Relaxed structures: amorphous Si36Al35Ti22P7 oxide

A learned potential made each cell by melting and quenching, and DFT then relaxed it at 0 K.

A cell of the glass, with its volume free (Al12O65P2Si13Ti8), relaxed in r2SCAN+rVV10:
100
Lattice="10.9941 0 0 0 10.9941 0 0 0 10.9941" pbc="T T T"
O 0.191 3.025 0.117
O 5.96 9.782 0.258
O 4.236 1.485 0.529
O 6.881 1.803 0.626
O 4.148 4.202 0.74
O 10.689 9.629 0.742
O 6.985 4.676 0.875
Ti 5.212 5.695 0.943
O 3.971 7.048 0.9
Ti 5.769 0.265 1.246
Si 2.51 7.558 1.307
Si 4.102 2.794 1.502
O 9.007 3.223 1.772
Ti 10.684 2.865 1.866
Al 7.28 3.12 1.877
O 1.73 6.343 2.005
O 2.536 8.901 2.241
O 10.679 1.105 2.331
Al 10.457 10.427 2.295
O 2.763 2.493 2.373
O 7.16 10.986 2.421
O 5.45 2.725 2.486
O 6.957 8.16 2.453
O 4.555 10.584 2.503
O 5.478 5.825 2.753
O 0.342 4.301 2.887
Si 0.658 5.852 3.118
O 9.083 9.467 3.051
Si 7.457 9.566 3.107
O 10.422 6.89 3.155
Si 3.613 9.521 3.289
Ti 5.893 7.281 3.675
O 0.34 9.716 3.737
O 4.403 8.192 3.814
O 7.503 2.874 3.854
Si 2.64 2.318 3.99
Al 10.184 8.366 3.969
Al 5.777 2.504 4.267
O 1.443 1.41 4.503
O 4.088 1.711 4.498
O 2.654 3.816 4.54
O 1.392 6.075 4.603
O 6.797 9.465 4.577
O 2.932 10.14 4.61
Al 1.316 10.702 4.8
O 5.361 4 5.139
Si 2.316 5.073 5.437
O 6.127 6.402 5.36
Ti 8.541 2.744 5.466
O 6.192 1.249 5.569
O 10.011 3.654 5.585
O 9.609 8.16 5.59
O 9.406 1.093 5.799
P 5.231 5.289 5.892
O 3.752 5.775 5.856
Al 6.546 10.511 5.938
Al 4.445 1.121 6.15
O 0.585 10.462 6.496
O 9.945 5.956 6.699
O 4.892 10.469 6.742
O 1.568 4.547 6.791
P 10.129 7.44 6.835
Si 10.503 0.72 6.932
O 7.634 3.497 6.887
O 3.356 2.108 7.045
Al 10.751 4.456 6.969
O 0.641 7.747 6.988
O 7.724 10.086 7.062
O 0.567 1.878 7.265
O 5.561 5.084 7.372
Al 1.213 9.206 7.731
Ti 1.968 2.818 7.927
O 2.897 9.232 7.949
Si 6.84 4.28 8.09
O 9.386 7.929 8.057
Si 4.356 9.859 8.227
O 9.718 0.269 8.263
Si 8.145 10.808 8.41
O 10.967 3.985 8.636
O 7.746 5.423 8.804
O 5.515 8.821 8.757
O 7.107 0.907 8.853
O 4.225 0.129 9.181
O 6.164 3.375 9.206
O 0.274 9.254 9.304
O 2.384 2.354 9.543
O 8.212 9.715 9.637
Al 9.575 8.592 9.671
O 8.847 2.869 9.788
Al 7.251 2.226 9.943
Si 10.18 3.718 10.045
Al 3.133 0.933 10.232
Ti 6.636 8.508 10.178
Ti 8.016 5.738 10.583
O 8.503 7.565 10.634
O 9.726 5.176 10.677
O 6.183 6.777 10.668
Si 1.015 9.533 10.794
O 1.94 10.808 10.783
O 1.736 8.092 10.98

A cell of the glass, with its volume free (Al13O65P3Si12Ti7), relaxed in r2SCAN+rVV10:
100
Lattice="11.0403 0 0 0 11.0403 0 0 0 11.0403" pbc="T T T"
Ti 1.568 2.986 0.211
O 6.77 9.933 0.165
O 10.602 3.578 0.308
O 5.308 5.309 0.732
O 10.327 8.331 1.123
Al 1.742 0.011 1.216
O 3.55 0.23 1.229
O 1.127 1.626 1.256
O 2.143 4.129 1.41
O 8.069 5.446 1.399
Si 7.212 2.548 1.457
O 6.439 1.172 1.622
Ti 9.491 4.323 1.634
Si 6.491 5.218 1.813
Ti 7.007 10.409 1.926
O 1.519 7.826 2.019
O 8.767 2.586 2.172
P 0.296 8.688 2.234
O 6.459 3.682 2.343
O 0.663 10.161 2.294
O 8.696 10.801 2.289
O 3.875 2.675 2.42
O 6.666 8.734 2.61
Ti 4.068 1.039 2.917
O 10.454 4.858 2.939
O 4.142 7.789 2.991
Al 2.896 4.05 3.054
O 6.287 6.219 3.132
Al 9.127 1.168 3.26
Al 2.538 7.357 3.408
Si 5.664 7.778 3.381
O 2.117 5.675 3.596
O 10.629 8.373 3.575
O 5.618 10.957 3.603
O 2.593 0.767 3.89
O 1.575 3.321 4.102
Al 0.675 4.837 4.189
O 10.536 1.359 4.281
O 4.267 4.424 4.255
O 7.836 1.234 4.41
O 5.306 2.182 4.542
Al 1.268 1.692 4.603
O 1.923 8.298 4.729
Si 6.333 0.84 4.76
O 6.68 4.273 4.964
O 5.942 7.744 5.008
Si 0.42 8.724 5.034
P 5.264 3.64 5.066
Ti 6.902 6.107 5.207
O 8.621 6.407 5.367
O 0.149 10.197 5.501
O 10.953 5.203 5.678
Al 10.443 0.615 5.964
O 10.732 7.801 6.122
Si 10.024 6.379 6.227
O 6.137 0.467 6.26
O 0.853 1.585 6.396
O 4.966 3.653 6.55
O 7.269 9.373 6.839
O 6.225 6.228 6.961
O 9.137 0.598 7.123
Ti 6.016 8.305 7.219
O 4.438 9.358 7.302
Al 7.351 0.138 7.463
O 3.029 0.41 7.577
O 2.45 3.338 7.695
Al 5.163 4.991 7.698
O 9.64 6.263 7.798
O 3.588 5.696 7.953
Ti 1.767 1.757 8.157
P 3.576 10.186 8.236
O 6.9 1.391 8.592
Si 2.447 4.74 8.559
O 0.935 5.337 8.645
O 2.339 9.267 8.555
O 0.294 10.963 8.67
Al 9.594 0.244 8.819
Si 10.391 5.467 8.972
O 6.3 8.352 9.033
O 8.248 10.183 9.016
O 9.499 4.096 9.069
O 5.73 4.229 9.167
O 0.549 2.669 9.315
Si 1.02 9.716 9.438
O 4.322 10.581 9.517
Al 6.5 2.633 9.633
O 10.94 8.547 9.556
Si 10.105 2.87 9.929
Si 7.391 9.144 9.945
O 9.415 1.46 10.02
O 2.56 1.62 10.001
O 2.943 4.326 10.072
O 10.28 6.208 10.438
O 8.454 8.041 10.469
Al 4.025 0.897 10.641
Al 4.619 4.179 10.614
Si 10.013 7.792 10.649
O 5.004 2.379 10.667
O 1.535 10.081 10.872
O 7.541 3.071 11.011

A cell of the glass, with its volume free (Al12O65P2Si13Ti8), relaxed in r2SCAN+rVV10:
100
Lattice="11.0378 0 0 0 11.0378 0 0 0 11.0378" pbc="T T T"
Al 2.077 3.565 0.024
Si 4.896 10.372 0.192
O 3.733 3.203 0.301
O 6.812 7.667 0.3
O 6.52 10.299 0.259
Si 4.994 2.235 0.485
O 9.992 5.205 0.538
O 1.845 7.12 0.606
O 5.252 5.508 0.738
Al 9.86 10.437 0.71
O 1.707 10.492 0.663
O 4.37 0.74 0.774
O 8.607 0.883 0.805
Al 2.538 8.755 0.804
O 4.232 9.123 0.896
O 0.999 4.046 1.404
P 10.59 4.377 1.693
O 10.842 0.764 1.766
O 5.874 2.609 1.79
O 9.655 3.127 1.758
Si 9.469 1.559 2.043
O 10.572 9.497 2.093
Si 5.122 5.683 2.345
Al 1.08 10.446 2.418
O 2.158 8.934 2.609
O 4.243 6.943 2.675
O 6.644 5.698 2.87
O 8.407 7.747 2.879
O 10.415 4.966 3.078
O 4.392 4.396 3.169
O 8.744 1.268 3.446
Al 5.263 2.793 3.355
Al 9.848 8.546 3.368
O 1.839 0.445 3.55
Al 3.056 7.772 3.562
Si 7.501 6.77 3.755
O 0.022 7.465 3.916
O 1.967 3.094 4.012
O 2.158 6.139 4.113
O 4.166 1.717 4.244
Al 2.911 4.521 4.21
Si 2.501 1.61 4.381
O 6.575 2.468 4.459
O 6.353 7.694 4.494
Al 9.603 4.757 4.673
O 5.492 10.405 4.68
Si 8.126 1.995 4.779
O 8.339 5.903 4.807
O 9.643 9.502 4.835
Si 0.786 6.574 4.928
O 9.118 3.178 5.147
O 3.681 8.226 5.169
Ti 5.639 8.857 5.582
Ti 5.712 0.937 5.671
O 10.972 5.375 5.673
O 3.534 4.483 5.826
O 7.643 0.938 5.946
O 2.221 1.26 5.974
O 1.249 7.334 6.305
Si 9.129 9.099 6.27
O 7.483 9.16 6.36
Al 2.821 7.995 6.685
O 5 2.239 6.822
O 9.574 7.648 6.848
O 5.678 10.744 7.149
O 5.382 7.544 7.172
Ti 4.073 3.667 7.268
O 3.033 9.522 7.448
Ti 10.661 6.412 7.512
O 9.416 10.174 7.474
Ti 1.719 1.521 7.66
O 11.006 1.492 7.871
Ti 7.291 10.385 7.855
O 5.137 5.1 7.961
O 3.225 6.774 8.012
O 2.551 3.029 8.103
P 4.775 6.567 8.133
O 9.711 5.139 8.371
Al 9.888 0.387 8.605
O 0.439 7.096 8.932
O 8.186 0.655 9.024
Si 3.129 9.859 8.994
O 2.086 0.154 9.133
O 7.109 9.092 9.08
O 5.083 6.9 9.607
O 4.517 10.363 9.613
Ti 1.929 6.703 9.935
O 2.521 8.701 9.924
Ti 8.988 4.739 9.998
O 2.002 4.94 9.984
O 8.794 3.028 10.114
O 7.317 5.444 10.07
O 10.717 11.015 10.176
O 6.07 2.111 10.32
Al 7.726 1.654 10.422
Si 1.213 0.502 10.547
O 1.292 2.064 10.633
Si 6.162 6.335 10.739
Si 7.38 9.043 10.703
O 8.917 9.228 10.993

A cell of the glass, with its volume free (Al12O65P2Si13Ti8), relaxed in r2SCAN+rVV10:
100
Lattice="10.7684 0 0 0 10.7684 0 0 0 10.7684" pbc="T T T"
O 9.28 0.353 0.246
O 8.913 3.143 0.22
Al 8.119 6.986 0.223
O 4.602 8.621 0.177
O 0.985 5.02 0.459
O 1.834 0.388 0.709
O 9.407 6.149 0.936
O 7.003 1.667 1.08
O 3.201 6.366 1.05
O 10.658 9.211 1.18
Ti 9.104 1.714 1.409
Ti 5.136 6.433 1.376
Si 0.003 5.711 1.53
O 6.903 7.18 1.565
Al 5.019 9.308 1.7
O 4.058 10.749 1.728
O 2.661 3.475 1.993
P 2.561 10.696 1.966
O 6.53 10.058 2.138
O 10.624 2.019 2.219
O 0.867 6.91 2.189
O 5.188 4.968 2.296
O 2.194 9.267 2.356
Si 6.64 0.879 2.468
Al 1.484 2.457 2.644
O 10.395 4.636 2.733
O 4.597 7.834 2.671
Ti 0.106 8.672 2.839
Ti 2.651 7.249 3.015
O 2.283 0.938 3.108
Al 3.747 4.268 3.052
O 9.154 8.087 3.111
O 8.138 1.231 3.175
Ti 7.414 7.938 3.433
O 5.561 1.56 3.462
O 2.996 5.732 3.743
O 0.031 10.18 3.835
P 10.512 4.304 4.222
O 1.032 3.394 4.299
O 1.466 7.841 4.343
O 3.658 3.284 4.542
O 9.37 3.394 4.606
O 7.34 6.63 4.583
O 6.838 9.29 4.579
Al 8.686 1.757 4.765
Ti 4.331 1.447 4.856
O 4.398 10.391 4.95
O 10.674 5.558 5.031
Si 10.472 9.952 5.406
O 6.565 4.194 5.522
O 9.384 0.388 5.64
Al 2.275 3.338 5.633
Al 0.424 7.189 5.614
Si 5.589 9.48 5.585
O 9.992 8.451 5.735
O 4.958 7.989 5.809
Al 7.268 5.689 6.048
O 2.442 1.645 6.052
O 5.266 1.98 6.268
O 7.831 2.044 6.305
O 1.006 10.206 6.351
Si 6.503 2.999 6.573
O 3.652 5.861 6.707
O 1.64 4.285 6.923
O 8.693 5.539 7.014
Si 4.734 6.998 7.033
O 6.039 10.16 6.964
Si 1.438 0.836 7.083
O 1.213 7.184 7.197
O 0.038 1.629 7.336
Al 9.085 1.144 7.397
O 6.113 6.195 7.434
Ti 2.253 5.654 7.844
O 6.492 3.579 8.083
O 8.408 10.456 8.109
O 4.185 7.816 8.339
Si 6.832 10.304 8.377
O 2.172 0.503 8.473
Si 9.193 5.755 8.515
Al 0.591 8.006 8.718
O 8.698 2.271 8.782
O 9.887 7.153 8.78
O 10.145 4.496 8.979
Al 6.283 5.089 9.094
O 6.438 8.894 9.114
O 6.32 0.863 9.204
O 2.974 4.961 9.428
O 7.882 5.833 9.547
O 0.175 9.672 9.492
Si 9.897 3.027 9.62
Si 5.186 8.024 9.603
O 1.717 7.062 9.672
Al 1.17 0.572 9.868
O 0.376 2.121 9.995
Ti 7.022 2.395 10.002
O 5.519 6.458 10.1
O 6.123 3.845 10.407
Si 2.254 5.829 10.604
O 8.527 8.605 10.573
Si 9.736 9.593 10.69

A cell of the glass, with its volume free (Al13O67P3Si12Ti8), relaxed in r2SCAN+rVV10:
103
Lattice="10.9124 0 0 0 10.9124 0 0 0 10.9124" pbc="T T T"
O 2.245 4.306 0.121
O 4.527 5.625 0.241
O 9.522 0.316 0.349
O 8.229 2.667 0.274
O 4.606 8.035 0.343
Ti 0.751 8.689 0.256
Ti 4.915 1.218 0.465
Ti 0.224 4.196 0.705
Si 3.804 4.186 0.653
Al 7.793 4.243 0.872
Si 9.271 1.758 1.029
O 2.248 6.982 1.036
O 10.771 2.46 1.051
Si 5.365 6.865 1.111
O 6.948 7.068 1.058
O 9.455 4.775 1.327
Al 7.63 8.603 1.425
O 1.254 10 1.377
O 10.869 7.671 1.581
O 6.56 4.265 2.053
O 6.571 9.833 2.12
O 5.464 1.393 2.199
Si 1.204 6.851 2.233
O 3.924 4.102 2.272
O 0.697 5.29 2.435
O 8.628 1.358 2.469
O 8.874 8.845 2.631
O 5.041 6.413 2.664
Si 5.305 4.811 2.867
Al 1.345 10.706 2.988
Ti 6.63 0.348 3.094
Al 9.881 5.086 3.162
O 1.55 1.464 3.436
O 8.519 6.073 3.486
O 1.719 7.521 3.633
O 9.983 3.365 3.682
O 10.712 10.169 3.702
P 9.322 9.591 3.844
Al 8.866 1.97 4.095
O 2.708 10.062 4.059
Al 0.575 2.579 4.291
O 8.321 10.666 4.299
O 7.125 2.181 4.422
O 5.45 4.427 4.417
O 5.392 10.83 4.442
O 10.508 5.751 4.982
Al 8.958 6.681 5.019
O 9.439 8.483 4.989
Ti 3.835 0.212 5.111
Si 5.949 3.062 5.119
Ti 2.387 8.331 5.125
O 10.272 1.566 5.224
O 1.592 3.731 5.218
O 4.488 2.266 5.269
Al 1.017 5.353 5.886
Al 3.057 3.05 6.029
O 2.342 6.579 6.045
O 1.107 9.014 6.017
O 7.646 6.596 6.118
O 3.951 9.642 6.277
O 2.546 1.408 6.524
O 6.527 3.58 6.523
Al 10.34 8.912 6.535
O 4.929 6.629 6.561
Si 9.916 1.104 6.773
O 9.689 10.455 6.809
O 8.689 2.133 7.035
Si 6.409 7.06 6.967
O 6.365 8.67 7.142
O 3.273 4.255 7.256
Al 3.524 5.99 7.272
O 10.167 7.412 7.342
Si 5.175 9.715 7.431
O 5.834 0.255 7.541
O 0.762 5.071 7.629
Si 7.58 3.136 7.657
O 0.21 1.494 7.757
Si 1.788 1.306 7.991
O 8.286 4.557 8.159
O 6.57 6.402 8.496
O 2.208 10.835 8.65
Ti 10.515 6.284 8.727
O 6.843 2.438 8.841
O 4.422 9.394 8.826
Al 6.825 0.728 8.925
O 2.174 2.594 8.896
Ti 1.92 4.376 9.013
O 3.043 6.102 8.998
O 8.44 10.884 9.044
P 7.67 5.59 9.184
O 8.831 6.454 9.6
Si 3.197 10.044 9.676
O 0.097 4.451 9.838
O 10.488 9.553 9.843
O 0.545 7.09 9.865
O 2.385 8.709 10.092
P 9.143 10.185 10.192
O 7.046 4.884 10.335
O 6.175 0.426 10.491
Al 3.262 7.139 10.504
O 4.48 2.93 10.835
O 8.243 9.144 10.804
O 3.529 0.119 10.895

A cell of the glass, with its volume free (Al12O65P2Si13Ti8), relaxed in r2SCAN+rVV10:
100
Lattice="10.7281 0 0 0 10.7281 0 0 0 10.7281" pbc="T T T"
O 1.154 1.238 0.042
O 0.881 4.074 0.068
Si 10.693 0.07 0.219
Ti 10.402 2.731 0.25
Al 3.608 8.118 0.384
O 8.885 8.252 0.565
Ti 9.617 6.601 0.744
O 4.453 9.741 0.719
Al 4.472 5.199 0.786
O 8.198 5.522 1.152
O 0.395 6.282 1.7
O 2.501 7.831 1.684
O 10.389 10.433 1.692
O 9.835 2.461 1.83
O 3.749 1.358 1.896
O 3.156 5.45 2.024
Si 4.395 10.602 2.147
O 5.601 5.398 2.263
Si 1.873 6.497 2.328
Si 7.264 5.325 2.49
O 5.885 0.018 2.732
O 1.564 2.758 2.767
Si 3.071 2.311 3.086
O 7.533 3.82 3.061
O 3.409 9.804 3.161
Al 0.034 2.189 3.331
Al 10.033 9.867 3.256
O 4.069 3.472 3.486
Al 4.233 5.174 3.526
O 7.641 6.472 3.534
O 8.362 10.071 3.743
O 0.071 8.464 3.834
O 1.8 6.083 3.916
O 0.165 0.535 4.114
Ti 6.874 0.047 4.317
O 2.911 1.326 4.37
Si 8.14 3.168 4.423
O 9.708 2.92 4.455
Si 3.304 10.508 4.622
O 7.346 1.752 4.67
O 10.012 5.699 4.679
O 4.412 6.025 5.024
Si 0.813 5.536 5.114
Al 8.338 6.229 5.116
O 4.791 10.442 5.214
O 7.879 4.387 5.541
Al 10.605 8.045 5.469
O 2.076 10.014 5.563
Si 0.687 0.179 5.651
O 1.44 4.223 5.799
O 5.54 3.3 5.856
O 8.962 7.705 6.037
O 6.731 6.339 6.083
O 7.032 9.762 6.11
O 10.37 9.767 6.219
Si 5.128 6.749 6.285
O 0.876 6.761 6.261
O 0.743 1.497 6.525
O 4.754 8.245 6.564
O 3.413 2.248 6.749
Al 1.764 2.854 6.77
Al 5.366 9.892 6.811
P 4.903 2.385 6.918
Ti 6.551 4.55 6.91
Ti 8.593 9.405 6.996
O 5.571 1.066 7.141
O 7.972 3.061 7.71
O 10.04 4.902 7.727
O 5.111 5.837 7.714
O 8.449 0.416 7.823
O 5.203 3.321 8.137
O 0.865 8.284 8.099
Ti 0.424 6.35 8.216
Si 8.752 4.303 8.488
O 7.473 5.307 8.516
O 1.936 10.585 8.514
O 8.596 8.682 8.626
O 5.205 9.796 8.604
O 1.839 2.879 8.659
O 1.924 5.515 8.805
Ti 8.135 1.62 9.02
P 1.527 9.214 9.069
Al 2.36 1.301 9.441
Al 5.889 6.057 9.42
Si 2.056 4.181 9.706
O 10.195 6.457 9.749
O 2.72 8.566 9.694
O 4.051 1.42 9.823
O 9.071 3.433 9.83
O 6.48 1.742 9.891
Al 5.069 2.967 9.869
O 6.752 7.45 9.934
Ti 5.514 10.716 10.001
Si 7.829 8.589 10.079
O 9.551 1 10.225
O 0.443 9.476 10.157
O 5.783 4.517 10.438
O 7.188 10.055 10.409
O 3.473 3.938 10.454
O 4.44 6.679 10.564
